Relaxed crystal structures

Ge3As2Se6 (R-3m), relaxed in r2SCAN+rVV10:
{"group": "R-3m", "cell": {"a": 3.868, "c": 57.085}, "sites": [["Ge", "3a", 0, 0, 0], ["Ge", "6c", 0, 0, 0.2751], ["As", "6c", 0, 0, 0.4504], ["Se", "6c", 0, 0, 0.0863], ["Se", "6c", 0, 0, 0.1919], ["Se", "6c", 0, 0, 0.3621]]}

Ge5Se4S (R3m), relaxed in r2SCAN+rVV10:
{"group": "R3m", "cell": {"a": 3.882, "c": 51.581}, "sites": [["S", "3a", 0, 0, 0], ["Ge", "3a", 0, 0, 0.69], ["Se", "3a", 0, 0, 0.3977], ["Ge", "3a", 0, 0, 0.0907], ["Se", "3a", 0, 0, 0.7987], ["Ge", "3a", 0, 0, 0.4917], ["Se", "3a", 0, 0, 0.1996], ["Ge", "3a", 0, 0, 0.8926], ["Se", "3a", 0, 0, 0.6007], ["Ge", "3a", 0, 0, 0.2938]]}

GeSe (R-3m), relaxed in r2SCAN:
{"group": "R-3m", "cell": {"a": 3.769, "c": 24.494}, "sites": [["Se", "6c", 0, 0, 0.0947], ["Ge", "6c", 0, 0, 0.3736]]}
